Relaxed surfaces of V6O11 (P-1)

Miller indices refer to the conventional cell with roughly a = 5.5 Å, b = 7.0 Å, c = 9.6 Å, alpha = 90.0°, beta = 79.5°, gamma = 70.9°. A slab's termination, or an adsorbate's site, needn't be the most stable one. Unless it was free, the lattice is the bulk crystal's, which may come from another functional.

A (103) slab with O2H added as an adsorbate (1 H, 68 O and 36 V atoms, net moment 47 μB), relaxed in r2SCAN+U with the first 32 atoms held:
105
Lattice="6.9589 0 0 2.04 16.8892 0 0 0 23.1497" pbc="T T F"
O 6.459 0.355 5.883
O 2.118 10.45 6.169
O 7.377 3.534 6.306
O 3.187 12.974 6.416
O 4.306 15.686 6.504
O 2.882 1.666 6.726
O 4.193 4.348 6.712
O 1.987 5.623 6.832
V 2.338 3.595 6.897
O 5.528 7.042 6.952
V 5.861 3.464 7.121
O 3.26 8.103 7.053
V 2.646 11.584 7.247
V 3.732 6.241 7.31
O 6.712 9.723 7.254
O 4.471 10.718 7.327
V 6.291 0.155 7.44
V 7.186 6.121 7.43
O 5.657 13.323 7.353
V 3.949 14.352 7.443
V 1.576 9.042 7.503
V 2.873 0.259 7.63
V 4.983 8.876 7.582
O 7.907 12.297 7.67
V 6.142 11.518 7.822
O 6.601 16.142 7.751
V 7.293 14.181 7.881
O 2.066 15.123 7.931
O 5.579 1.938 8.006
O 1.057 0.631 8.42
O 6.446 4.738 8.366
O 7.834 7.529 8.506
O 2.308 3.404 8.731
O 2.244 10.205 8.778
O 3.734 6.101 9.011
O 3.405 12.814 8.972
O 4.479 15.415 9.077
O 4.945 8.772 9.29
O 3.459 0.936 9.483
O 6.016 11.446 9.552
O 6.895 14.216 9.695
V 2.704 16.025 9.695
V 1.708 1.933 9.859
O 7.907 16.817 9.864
V 5.259 1.828 9.987
V 6.16 15.99 9.974
O 4.748 3.717 10.098
V 3.038 4.546 10.12
O 6.998 2.696 10.191
O 1.321 5.435 10.29
V 6.497 4.547 10.367
O 6.066 6.478 10.443
V 7.82 7.279 10.422
V 4.363 7.312 10.578
O 2.611 8.143 10.612
O 7.317 9.21 10.576
V 2.077 9.978 10.612
V 3.223 12.706 10.632
V 5.637 9.931 10.844
O 1.491 11.869 10.834
V 6.687 12.765 10.902
O 2.466 14.52 10.961
O 1.316 0.394 11.13
O 3.826 10.919 11.187
O 2.432 3.093 11.398
O 3.688 5.723 11.617
O 4.871 13.279 11.567
O 5.958 15.855 11.662
O 5.121 1.56 11.947
O 5.035 8.496 11.968
O 6.469 4.37 12.224
O 6.275 11.265 12.255
O 0.868 7.178 12.438
O 1.75 9.942 12.745
O 7.344 13.661 12.711
V 2.124 14.567 12.666
V 1.209 0.33 12.848
V 4.482 11.7 13.012
O 2.746 12.72 12.979
O 8.475 16.33 13.034
V 5.779 2.777 13.15
V 2.388 2.993 13.101
V 7.967 11.77 13.231
V 5.468 14.456 13.175
V 3.648 5.623 13.325
V 7.121 5.751 13.301
O 3.738 15.396 13.272
V 4.667 0.308 13.413
O 2.885 1.12 13.357
O 0.659 2.124 13.416
O 4.121 3.74 13.619
O 3.18 7.462 13.602
O 1.86 4.829 13.712
V 1.606 8.515 13.702
O 5.355 6.296 13.888
V 5.004 8.37 13.866
O 4.428 10.26 13.876
O 5.116 13.1 14.12
O 6.186 15.763 14.233
O 6.663 8.523 14.306
O 5.263 1.363 14.521
O 7.752 11.607 14.782
O 2.228 8.805 15.427
O 3.656 8.582 15.716
H 3.854 9.447 16.109

A (103) slab with O2H added as an adsorbate (1 H, 68 O and 36 V atoms, net moment 47 μB), relaxed in r2SCAN+U with the first 32 atoms held:
105
Lattice="6.9589 0 0 2.04 16.8892 0 0 0 23.1497" pbc="T T F"
O 6.459 0.355 5.883
O 2.118 10.45 6.169
O 7.377 3.534 6.306
O 3.187 12.974 6.416
O 4.306 15.686 6.504
O 2.882 1.666 6.726
O 4.193 4.348 6.712
O 1.987 5.623 6.832
V 2.338 3.595 6.897
O 5.528 7.042 6.952
V 5.861 3.464 7.121
O 3.26 8.103 7.053
V 2.646 11.584 7.247
V 3.732 6.241 7.31
O 6.712 9.723 7.254
O 4.471 10.718 7.327
V 6.291 0.155 7.44
V 7.186 6.121 7.43
O 5.657 13.323 7.353
V 3.949 14.352 7.443
V 1.576 9.042 7.503
V 2.873 0.259 7.63
V 4.983 8.876 7.582
O 7.907 12.297 7.67
V 6.142 11.518 7.822
O 6.601 16.142 7.751
V 7.293 14.181 7.881
O 2.066 15.123 7.931
O 5.579 1.938 8.006
O 1.057 0.631 8.42
O 6.446 4.738 8.366
O 7.834 7.529 8.506
O 2.311 3.408 8.716
O 2.239 10.205 8.781
O 3.696 6.1 9.013
O 3.402 12.818 8.974
O 4.479 15.43 9.077
O 4.939 8.76 9.29
O 3.487 0.955 9.49
O 6.004 11.443 9.549
O 6.899 14.224 9.693
V 2.701 16.027 9.698
V 1.727 1.91 9.858
O 7.909 16.846 9.863
V 5.275 1.872 9.993
V 6.169 16.005 9.975
O 4.712 3.776 10.118
V 2.981 4.559 10.12
O 7.058 2.733 10.168
V 6.443 4.512 10.35
O 1.264 5.404 10.322
O 6.043 6.449 10.439
V 7.795 7.273 10.401
V 4.331 7.304 10.573
O 2.588 8.15 10.605
O 7.302 9.219 10.572
V 2.066 9.986 10.611
V 3.218 12.706 10.636
O 1.483 11.868 10.832
V 5.623 9.921 10.853
V 6.672 12.768 10.897
O 2.458 14.521 10.958
O 1.307 0.388 11.135
O 3.816 10.916 11.189
O 2.429 3.081 11.397
O 3.648 5.74 11.637
O 4.867 13.292 11.557
O 5.957 15.872 11.659
O 5.131 1.596 11.952
O 4.995 8.489 11.974
O 6.267 11.265 12.24
O 6.419 4.367 12.253
O 7.817 7.199 12.395
O 7.33 13.662 12.703
V 2.111 14.562 12.663
O 1.741 9.919 12.758
V 1.194 0.322 12.851
V 4.476 11.697 13.018
O 2.731 12.717 12.972
O 8.459 16.329 13.031
V 2.359 2.981 13.101
V 5.761 2.794 13.184
V 7.945 11.767 13.226
V 5.457 14.455 13.17
V 3.59 5.605 13.337
V 7.086 5.779 13.261
O 3.724 15.391 13.27
V 4.658 0.308 13.411
O 2.872 1.119 13.351
O 0.637 2.119 13.426
O 4.077 3.734 13.647
O 1.809 4.823 13.689
O 3.06 7.418 13.679
V 1.522 8.519 13.746
O 5.324 6.313 13.897
V 4.899 8.282 13.861
O 4.459 10.29 13.9
O 5.108 13.111 14.121
O 6.172 15.768 14.227
O 6.884 8.476 14.344
O 5.244 1.357 14.532
O 7.737 11.628 14.78
O 2.213 8.913 15.432
O 3.623 8.728 15.718
H 3.844 9.655 15.913

A (103) slab with O2H added as an adsorbate (1 H, 68 O and 36 V atoms, net moment 47 μB), relaxed in r2SCAN+U with the first 32 atoms held:
105
Lattice="6.9589 0 0 2.04 16.8892 0 0 0 23.1497" pbc="T T F"
O 6.459 0.355 5.883
O 2.118 10.45 6.169
O 7.377 3.534 6.306
O 3.187 12.974 6.416
O 4.306 15.686 6.504
O 2.882 1.666 6.726
O 4.193 4.348 6.712
O 1.987 5.623 6.832
V 2.338 3.595 6.897
O 5.528 7.042 6.952
V 5.861 3.464 7.121
O 3.26 8.103 7.053
V 2.646 11.584 7.247
V 3.732 6.241 7.31
O 6.712 9.723 7.254
O 4.471 10.718 7.327
V 6.291 0.155 7.44
V 7.186 6.121 7.43
O 5.657 13.323 7.353
V 3.949 14.352 7.443
V 1.576 9.042 7.503
V 2.873 0.259 7.63
V 4.983 8.876 7.582
O 7.907 12.297 7.67
V 6.142 11.518 7.822
O 6.601 16.142 7.751
V 7.293 14.181 7.881
O 2.066 15.123 7.931
O 5.579 1.938 8.006
O 1.057 0.631 8.42
O 6.446 4.738 8.366
O 7.834 7.529 8.506
O 2.321 3.39 8.737
O 2.224 10.202 8.763
O 3.758 6.065 9.008
O 3.408 12.835 8.977
O 4.477 15.431 9.083
O 4.925 8.765 9.295
O 3.449 0.945 9.49
O 6.015 11.453 9.551
O 6.887 14.232 9.696
V 2.704 16.019 9.697
V 1.715 1.936 9.854
O 7.902 16.845 9.866
V 5.265 1.849 10.003
V 6.159 15.997 9.982
O 4.769 3.692 10.123
V 3.039 4.55 10.134
O 7.049 2.634 10.162
V 6.538 4.563 10.285
O 1.343 5.416 10.326
V 0.908 7.339 10.408
O 6.108 6.496 10.47
V 4.394 7.288 10.587
O 2.631 8.027 10.618
O 7.264 9.142 10.595
V 3.209 12.703 10.634
V 2.054 9.96 10.664
V 5.611 9.952 10.836
O 1.477 11.899 10.851
V 6.688 12.766 10.897
O 2.459 14.526 10.963
O 1.322 0.39 11.132
O 3.814 10.919 11.2
O 2.437 3.071 11.395
O 3.732 5.707 11.645
O 4.865 13.285 11.582
O 5.964 15.876 11.669
O 5.129 1.57 11.964
O 5.016 8.491 12.002
O 6.481 4.343 12.249
O 6.265 11.268 12.255
O 0.877 7.128 12.512
O 7.335 13.662 12.716
V 2.117 14.556 12.669
V 1.207 0.315 12.848
O 1.736 9.909 12.785
V 4.475 11.699 13.01
O 2.739 12.723 12.996
O 8.472 16.323 13.041
V 2.384 2.968 13.105
V 5.767 2.749 13.204
V 7.113 5.693 13.204
V 7.961 11.761 13.229
V 5.461 14.434 13.179
V 3.663 5.612 13.345
O 3.735 15.388 13.27
V 4.665 0.28 13.421
O 2.88 1.111 13.363
O 0.658 2.111 13.429
O 4.099 3.721 13.651
O 1.828 4.828 13.682
O 3.208 7.424 13.693
V 1.596 8.498 13.766
O 5.444 6.237 13.861
V 5.01 8.397 13.856
O 4.428 10.259 13.883
O 5.11 13.096 14.137
O 6.179 15.747 14.24
O 6.665 8.55 14.334
O 5.252 1.332 14.542
O 7.744 11.619 14.781
O 2.207 8.833 15.476
O 3.627 8.645 15.783
H 3.811 9.523 16.152

A (103) slab (66 O and 36 V atoms, net moment 48 μB), relaxed in r2SCAN+U with the first 32 atoms held:
102
Lattice="6.9589 0 0 2.04 16.8892 0 0 0 23.1497" pbc="T T F"
O 6.459 0.355 5.883
O 2.118 10.45 6.169
O 7.377 3.534 6.306
O 3.187 12.974 6.416
O 4.306 15.686 6.504
O 2.882 1.666 6.726
O 4.193 4.348 6.712
O 1.987 5.623 6.832
V 2.338 3.595 6.897
O 5.528 7.042 6.952
V 5.861 3.464 7.121
O 3.26 8.103 7.053
V 2.646 11.584 7.247
V 3.732 6.241 7.31
O 6.712 9.723 7.254
O 4.471 10.718 7.327
V 6.291 0.155 7.44
V 7.186 6.121 7.43
O 5.657 13.323 7.353
V 3.949 14.352 7.443
V 1.576 9.042 7.503
V 2.873 0.259 7.63
V 4.983 8.876 7.582
O 7.907 12.297 7.67
V 6.142 11.518 7.822
O 6.601 16.142 7.751
V 7.293 14.181 7.881
O 2.066 15.123 7.931
O 5.579 1.938 8.006
O 1.057 0.631 8.42
O 6.446 4.738 8.366
O 7.834 7.529 8.506
O 2.328 3.396 8.745
O 2.22 10.203 8.753
O 3.75 6.059 9.013
O 3.418 12.837 8.987
O 4.479 15.435 9.084
O 4.921 8.76 9.293
O 3.45 0.95 9.492
O 6.025 11.456 9.548
O 6.893 14.231 9.7
V 2.705 16.014 9.701
V 1.718 1.936 9.853
O 7.904 16.851 9.868
V 5.264 1.847 10.005
V 6.161 15.994 9.985
O 4.764 3.7 10.143
O 7.048 2.626 10.158
V 3.035 4.56 10.152
V 6.534 4.555 10.29
O 1.336 5.413 10.321
V 0.903 7.342 10.387
O 6.095 6.48 10.462
V 4.392 7.277 10.574
O 2.637 8.05 10.605
O 7.24 9.12 10.577
V 3.234 12.696 10.647
V 2.063 9.955 10.684
V 5.616 9.955 10.82
O 1.49 11.886 10.846
V 6.695 12.76 10.904
O 2.463 14.519 10.968
O 1.324 0.387 11.135
O 3.838 10.915 11.205
O 2.428 3.077 11.408
O 4.888 13.294 11.581
O 3.685 5.763 11.72
O 5.979 15.892 11.669
O 5.126 1.578 11.967
O 5.01 8.467 11.988
O 6.476 4.33 12.247
O 6.268 11.24 12.257
O 0.91 7.109 12.433
O 1.763 9.9 12.697
O 7.344 13.637 12.728
V 2.124 14.533 12.675
V 1.208 0.299 12.85
O 2.75 12.699 12.994
O 8.475 16.309 13.044
V 2.373 2.959 13.115
V 4.482 11.627 13.052
V 5.759 2.747 13.21
V 7.124 5.676 13.205
V 7.984 11.714 13.217
V 5.464 14.393 13.186
O 3.741 15.371 13.268
V 4.667 0.258 13.418
O 2.874 1.109 13.366
O 0.648 2.104 13.43
V 3.648 5.622 13.417
O 4.084 3.741 13.67
O 1.807 4.826 13.721
V 1.486 8.426 13.652
V 5.018 8.297 13.801
O 5.448 6.226 13.862
O 3.189 7.498 14.027
O 4.447 10.221 13.958
O 5.121 13.067 14.151
O 6.18 15.732 14.235
O 6.931 8.418 14.443
O 5.244 1.323 14.537
O 7.815 11.496 14.77

A (103) slab with OH added as an adsorbate (1 H, 67 O and 36 V atoms, net moment 47 μB), relaxed in r2SCAN+U with the first 32 atoms held:
104
Lattice="6.9589 0 0 2.04 16.8892 0 0 0 23.1497" pbc="T T F"
O 6.459 0.355 5.883
O 2.118 10.45 6.169
O 7.377 3.534 6.306
O 3.187 12.974 6.416
O 4.306 15.686 6.504
O 2.882 1.666 6.726
O 4.193 4.348 6.712
O 1.987 5.623 6.832
V 2.338 3.595 6.897
O 5.528 7.042 6.952
V 5.861 3.464 7.121
O 3.26 8.103 7.053
V 2.646 11.584 7.247
V 3.732 6.241 7.31
O 6.712 9.723 7.254
O 4.471 10.718 7.327
V 6.291 0.155 7.44
V 7.186 6.121 7.43
O 5.657 13.323 7.353
V 3.949 14.352 7.443
V 1.576 9.042 7.503
V 2.873 0.259 7.63
V 4.983 8.876 7.582
O 7.907 12.297 7.67
V 6.142 11.518 7.822
O 6.601 16.142 7.751
V 7.293 14.181 7.881
O 2.066 15.123 7.931
O 5.579 1.938 8.006
O 1.057 0.631 8.42
O 6.446 4.738 8.366
O 7.834 7.529 8.506
O 2.317 3.405 8.722
O 2.222 10.191 8.78
O 3.696 6.091 9.013
O 3.415 12.822 8.977
O 4.483 15.439 9.073
O 4.926 8.764 9.285
O 3.495 0.97 9.503
O 6.018 11.445 9.551
O 6.91 14.224 9.692
V 2.707 16.024 9.701
V 1.745 1.914 9.853
O 7.916 16.865 9.876
V 6.179 16.007 9.972
V 5.288 1.877 10.079
O 4.705 3.757 10.105
V 2.989 4.565 10.137
O 7.072 2.716 10.157
V 6.456 4.517 10.254
O 1.274 5.389 10.285
O 6.027 6.436 10.392
V 7.776 7.247 10.42
V 4.325 7.302 10.556
O 2.575 8.117 10.628
O 7.291 9.165 10.583
V 3.239 12.7 10.642
V 2.055 9.969 10.673
V 5.625 9.939 10.825
O 1.495 11.87 10.815
V 6.692 12.766 10.906
O 2.477 14.52 10.961
O 1.34 0.389 11.122
O 3.831 10.912 11.191
O 2.448 3.083 11.391
O 4.893 13.291 11.559
O 5.981 15.872 11.642
O 3.628 5.783 11.671
O 4.993 8.485 11.932
O 5.202 1.647 12.034
O 6.434 4.353 12.19
O 6.278 11.246 12.247
O 7.764 6.992 12.452
O 1.757 9.914 12.659
O 7.362 13.645 12.709
V 2.141 14.551 12.671
V 1.252 0.31 12.841
V 4.491 11.66 13.044
O 2.76 12.704 12.965
O 8.509 16.333 13.036
V 2.411 2.973 13.101
V 7.993 11.72 13.217
V 5.494 14.434 13.175
O 2.933 1.117 13.343
O 3.761 15.376 13.269
V 4.727 0.335 13.425
O 0.714 2.082 13.408
V 5.855 2.85 13.422
V 6.993 5.437 13.401
V 3.592 5.648 13.371
V 1.408 8.354 13.516
O 4.078 3.779 13.661
O 1.863 4.812 13.672
O 5.339 6.322 13.834
V 4.984 8.319 13.778
O 4.432 10.256 13.934
O 3.101 7.539 13.97
O 5.139 13.095 14.126
O 6.219 15.77 14.194
O 6.844 8.51 14.344
O 5.281 1.339 14.611
O 6.561 4.193 14.834
O 7.829 11.537 14.771
H 5.817 4.5 15.368

A (103) slab with OH added as an adsorbate (1 H, 67 O and 36 V atoms, net moment 47 μB), relaxed in r2SCAN+U with the first 32 atoms held:
104
Lattice="6.9589 0 0 2.04 16.8892 0 0 0 23.1497" pbc="T T F"
O 6.459 0.355 5.883
O 2.118 10.45 6.169
O 7.377 3.534 6.306
O 3.187 12.974 6.416
O 4.306 15.686 6.504
O 2.882 1.666 6.726
O 4.193 4.348 6.712
O 1.987 5.623 6.832
V 2.338 3.595 6.897
O 5.528 7.042 6.952
V 5.861 3.464 7.121
O 3.26 8.103 7.053
V 2.646 11.584 7.247
V 3.732 6.241 7.31
O 6.712 9.723 7.254
O 4.471 10.718 7.327
V 6.291 0.155 7.44
V 7.186 6.121 7.43
O 5.657 13.323 7.353
V 3.949 14.352 7.443
V 1.576 9.042 7.503
V 2.873 0.259 7.63
V 4.983 8.876 7.582
O 7.907 12.297 7.67
V 6.142 11.518 7.822
O 6.601 16.142 7.751
V 7.293 14.181 7.881
O 2.066 15.123 7.931
O 5.579 1.938 8.006
O 1.057 0.631 8.42
O 6.446 4.738 8.366
O 7.834 7.529 8.506
O 2.312 3.395 8.729
O 2.221 10.203 8.747
O 3.726 6.073 9.012
O 3.427 12.837 8.977
O 4.489 15.443 9.078
O 4.894 8.792 9.303
O 3.51 0.973 9.505
O 6.026 11.438 9.551
O 6.902 14.23 9.696
V 2.715 16.021 9.692
V 1.715 1.932 9.847
O 7.913 16.862 9.869
V 6.178 16.007 9.976
O 6.998 2.646 10.148
O 4.746 3.682 10.118
V 3.038 4.547 10.142
V 5.278 1.845 10.155
V 6.491 4.586 10.266
O 1.353 5.425 10.281
O 6.028 6.549 10.41
V 7.797 7.204 10.433
V 4.31 7.302 10.546
O 2.545 8.099 10.633
O 7.227 9.183 10.595
V 3.253 12.704 10.639
V 2.071 9.97 10.694
V 5.647 9.918 10.829
O 1.511 11.884 10.826
V 6.706 12.758 10.896
O 2.479 14.521 10.959
O 1.349 0.382 11.114
O 3.88 10.927 11.183
O 2.426 3.089 11.392
O 4.907 13.302 11.565
O 3.669 5.774 11.674
O 5.996 15.898 11.658
O 4.965 8.519 11.944
O 5.185 1.634 11.99
O 6.452 4.365 12.205
O 6.277 11.219 12.229
O 7.782 6.969 12.504
O 1.758 9.909 12.688
O 7.36 13.638 12.704
V 2.141 14.541 12.666
V 1.252 0.301 12.829
V 4.49 11.645 13.042
O 2.766 12.701 12.973
O 8.503 16.326 13.025
V 2.412 2.97 13.101
V 8 11.714 13.217
V 5.49 14.41 13.17
O 2.934 1.101 13.337
O 3.762 15.368 13.265
V 4.708 0.29 13.426
O 0.711 2.071 13.393
V 5.86 2.857 13.425
V 7.012 5.442 13.426
V 3.609 5.649 13.377
V 1.407 8.351 13.536
O 4.092 3.765 13.649
O 1.885 4.806 13.689
V 4.985 8.314 13.782
O 5.356 6.316 13.853
O 4.431 10.256 13.948
O 3.116 7.527 13.98
O 5.145 13.084 14.132
O 6.219 15.755 14.217
O 6.84 8.522 14.357
O 5.277 1.329 14.575
O 6.585 4.16 14.84
O 7.822 11.56 14.773
H 5.867 4.463 15.408

A (103) slab with O added as an adsorbate (67 O and 36 V atoms, net moment 46 μB), relaxed in r2SCAN+U with the first 32 atoms held:
103
Lattice="6.9589 0 0 2.04 16.8892 0 0 0 23.1497" pbc="T T F"
O 6.459 0.355 5.883
O 2.118 10.45 6.169
O 7.377 3.534 6.306
O 3.187 12.974 6.416
O 4.306 15.686 6.504
O 2.882 1.666 6.726
O 4.193 4.348 6.712
O 1.987 5.623 6.832
V 2.338 3.595 6.897
O 5.528 7.042 6.952
V 5.861 3.464 7.121
O 3.26 8.103 7.053
V 2.646 11.584 7.247
V 3.732 6.241 7.31
O 6.712 9.723 7.254
O 4.471 10.718 7.327
V 6.291 0.155 7.44
V 7.186 6.121 7.43
O 5.657 13.323 7.353
V 3.949 14.352 7.443
V 1.576 9.042 7.503
V 2.873 0.259 7.63
V 4.983 8.876 7.582
O 7.907 12.297 7.67
V 6.142 11.518 7.822
O 6.601 16.142 7.751
V 7.293 14.181 7.881
O 2.066 15.123 7.931
O 5.579 1.938 8.006
O 1.057 0.631 8.42
O 6.446 4.738 8.366
O 7.834 7.529 8.506
O 2.328 3.408 8.717
O 2.22 10.189 8.774
O 3.693 6.099 9.009
O 3.409 12.819 8.97
O 4.481 15.431 9.075
O 4.933 8.765 9.284
O 3.5 0.957 9.488
O 6.012 11.451 9.55
O 6.903 14.218 9.692
V 2.702 16.017 9.702
V 1.732 1.894 9.853
O 7.915 16.841 9.863
V 5.294 1.866 10.018
V 6.175 16.001 9.978
V 2.977 4.561 10.12
O 7.071 2.726 10.183
O 4.744 3.823 10.159
O 1.252 5.383 10.305
V 6.449 4.521 10.402
V 7.776 7.278 10.366
O 6.036 6.457 10.457
V 4.321 7.304 10.545
O 2.57 8.13 10.608
O 7.285 9.185 10.579
V 3.229 12.703 10.634
V 2.05 9.974 10.679
V 5.618 9.947 10.823
O 1.485 11.872 10.815
V 6.681 12.767 10.909
O 2.463 14.514 10.961
O 1.326 0.368 11.128
O 3.825 10.923 11.179
O 2.495 3.022 11.34
O 3.587 5.8 11.621
O 4.879 13.287 11.563
O 5.978 15.855 11.657
O 4.951 8.53 11.917
O 5.171 1.588 11.962
O 6.264 11.242 12.254
O 6.476 4.359 12.358
O 0.861 7.116 12.465
O 1.773 9.928 12.664
O 7.348 13.635 12.718
V 2.128 14.543 12.671
V 1.233 0.295 12.848
V 2.421 2.949 13.047
V 4.469 11.663 13.039
O 2.746 12.701 12.969
O 8.488 16.312 13.032
V 5.817 2.773 13.209
V 7.983 11.721 13.22
V 5.478 14.421 13.183
O 2.922 1.076 13.334
V 3.61 5.623 13.32
O 3.747 15.363 13.274
V 4.691 0.282 13.423
O 0.698 2.086 13.412
V 7.136 5.776 13.434
O 1.883 4.722 13.455
O 4.122 3.754 13.611
O 5.315 6.349 13.616
V 1.41 8.464 13.665
V 4.93 8.355 13.755
O 4.361 10.261 13.935
O 3.124 7.549 13.979
O 5.125 13.078 14.131
O 6.206 15.738 14.232
O 6.744 8.639 14.264
O 5.274 1.335 14.543
O 7.841 11.491 14.774
O 7.406 6.002 14.987

A (103) slab with O added as an adsorbate (67 O and 36 V atoms, net moment 46 μB), relaxed in r2SCAN+U with the first 32 atoms held:
103
Lattice="6.9589 0 0 2.04 16.8892 0 0 0 23.1497" pbc="T T F"
O 6.459 0.355 5.883
O 2.118 10.45 6.169
O 7.377 3.534 6.306
O 3.187 12.974 6.416
O 4.306 15.686 6.504
O 2.882 1.666 6.726
O 4.193 4.348 6.712
O 1.987 5.623 6.832
V 2.338 3.595 6.897
O 5.528 7.042 6.952
V 5.861 3.464 7.121
O 3.26 8.103 7.053
V 2.646 11.584 7.247
V 3.732 6.241 7.31
O 6.712 9.723 7.254
O 4.471 10.718 7.327
V 6.291 0.155 7.44
V 7.186 6.121 7.43
O 5.657 13.323 7.353
V 3.949 14.352 7.443
V 1.576 9.042 7.503
V 2.873 0.259 7.63
V 4.983 8.876 7.582
O 7.907 12.297 7.67
V 6.142 11.518 7.822
O 6.601 16.142 7.751
V 7.293 14.181 7.881
O 2.066 15.123 7.931
O 5.579 1.938 8.006
O 1.057 0.631 8.42
O 6.446 4.738 8.366
O 7.834 7.529 8.506
O 2.328 3.406 8.736
O 2.214 10.179 8.784
O 3.72 6.089 9.012
O 3.404 12.814 8.974
O 4.48 15.419 9.077
O 4.935 8.767 9.282
O 3.469 0.945 9.485
O 6.008 11.457 9.552
O 6.9 14.214 9.695
V 2.705 16.019 9.699
V 1.719 1.923 9.854
O 7.913 16.828 9.864
V 5.274 1.838 9.999
V 6.168 15.991 9.976
V 3.039 4.545 10.126
O 7.008 2.715 10.218
O 4.767 3.756 10.161
O 1.311 5.424 10.293
V 7.793 7.284 10.34
O 6.052 6.462 10.431
V 6.513 4.552 10.478
V 4.332 7.306 10.532
O 2.586 8.119 10.598
O 7.287 9.175 10.566
V 3.222 12.696 10.635
V 2.041 9.956 10.726
V 5.619 9.955 10.809
O 1.479 11.859 10.826
V 6.683 12.765 10.914
O 2.462 14.512 10.963
O 1.327 0.385 11.127
O 3.82 10.916 11.189
O 2.472 3.057 11.373
O 4.875 13.282 11.565
O 3.65 5.788 11.659
O 5.975 15.853 11.656
O 4.972 8.513 11.902
O 5.152 1.569 11.962
O 6.555 4.417 12.34
O 6.256 11.241 12.264
O 0.865 7.139 12.398
O 1.731 9.895 12.682
O 7.349 13.631 12.723
V 2.127 14.54 12.672
V 1.236 0.303 12.846
V 4.462 11.657 13.03
O 2.745 12.695 12.969
O 8.496 16.315 13.032
V 2.427 2.96 13.071
V 5.829 2.788 13.156
V 7.989 11.69 13.222
V 5.48 14.419 13.184
O 2.92 1.091 13.346
O 3.75 15.369 13.269
V 4.701 0.293 13.42
O 0.705 2.105 13.405
V 3.698 5.633 13.352
V 7.29 5.894 13.468
O 4.154 3.765 13.62
O 1.909 4.77 13.565
O 5.442 6.345 13.695
V 4.987 8.366 13.733
V 1.472 8.394 13.779
O 4.298 10.227 13.889
O 3.244 7.51 14.004
O 5.118 13.069 14.126
O 6.208 15.745 14.225
O 6.539 8.744 14.277
O 5.295 1.359 14.521
O 7.848 11.469 14.779
O 7.744 6.598 14.876

A (103) slab with O added as an adsorbate (67 O and 36 V atoms, net moment 46 μB), relaxed in r2SCAN+U with the first 32 atoms held:
103
Lattice="6.9589 0 0 2.04 16.8892 0 0 0 23.1497" pbc="T T F"
O 6.459 0.355 5.883
O 2.118 10.45 6.169
O 7.377 3.534 6.306
O 3.187 12.974 6.416
O 4.306 15.686 6.504
O 2.882 1.666 6.726
O 4.193 4.348 6.712
O 1.987 5.623 6.832
V 2.338 3.595 6.897
O 5.528 7.042 6.952
V 5.861 3.464 7.121
O 3.26 8.103 7.053
V 2.646 11.584 7.247
V 3.732 6.241 7.31
O 6.712 9.723 7.254
O 4.471 10.718 7.327
V 6.291 0.155 7.44
V 7.186 6.121 7.43
O 5.657 13.323 7.353
V 3.949 14.352 7.443
V 1.576 9.042 7.503
V 2.873 0.259 7.63
V 4.983 8.876 7.582
O 7.907 12.297 7.67
V 6.142 11.518 7.822
O 6.601 16.142 7.751
V 7.293 14.181 7.881
O 2.066 15.123 7.931
O 5.579 1.938 8.006
O 1.057 0.631 8.42
O 6.446 4.738 8.366
O 7.834 7.529 8.506
O 2.314 3.404 8.735
O 2.224 10.19 8.778
O 3.728 6.092 9.008
O 3.409 12.816 8.972
O 4.48 15.419 9.075
O 4.943 8.769 9.284
O 3.464 0.944 9.48
O 6.016 11.452 9.551
O 6.901 14.216 9.693
V 2.705 16.019 9.697
V 1.716 1.922 9.851
O 7.911 16.829 9.863
V 5.272 1.835 10.01
V 6.166 15.991 9.975
O 4.763 3.746 10.14
V 3.037 4.545 10.124
O 7.008 2.705 10.219
O 1.312 5.428 10.291
V 6.508 4.549 10.431
V 7.805 7.283 10.364
O 6.063 6.474 10.459
V 4.346 7.308 10.543
O 2.593 8.123 10.604
O 7.298 9.184 10.586
V 3.233 12.702 10.636
V 2.063 9.968 10.675
V 5.628 9.951 10.821
O 1.491 11.867 10.821
V 6.689 12.765 10.911
O 2.467 14.515 10.96
O 1.329 0.385 11.12
O 3.829 10.92 11.181
O 2.481 3.043 11.351
O 3.63 5.786 11.621
O 4.884 13.286 11.564
O 5.975 15.855 11.654
O 4.967 8.525 11.915
O 5.146 1.564 11.961
O 6.523 4.386 12.344
O 6.27 11.245 12.257
O 0.882 7.128 12.471
O 1.786 9.926 12.671
O 7.354 13.638 12.718
V 2.134 14.547 12.669
V 1.235 0.304 12.842
V 4.475 11.665 13.039
O 2.753 12.705 12.969
O 8.495 16.317 13.031
V 2.425 2.958 13.053
V 5.817 2.775 13.171
V 7.992 11.722 13.22
V 5.482 14.423 13.183
O 2.916 1.08 13.348
V 3.64 5.624 13.321
O 3.753 15.371 13.268
V 4.692 0.289 13.425
O 0.7 2.097 13.397
O 1.904 4.738 13.489
V 7.179 5.807 13.46
O 4.14 3.76 13.601
O 5.348 6.343 13.639
V 1.421 8.475 13.68
V 4.94 8.36 13.754
O 4.365 10.26 13.932
O 3.149 7.547 13.975
O 5.128 13.08 14.132
O 6.21 15.741 14.23
O 6.749 8.667 14.255
O 5.285 1.35 14.531
O 7.852 11.5 14.775
O 7.481 6.115 14.995
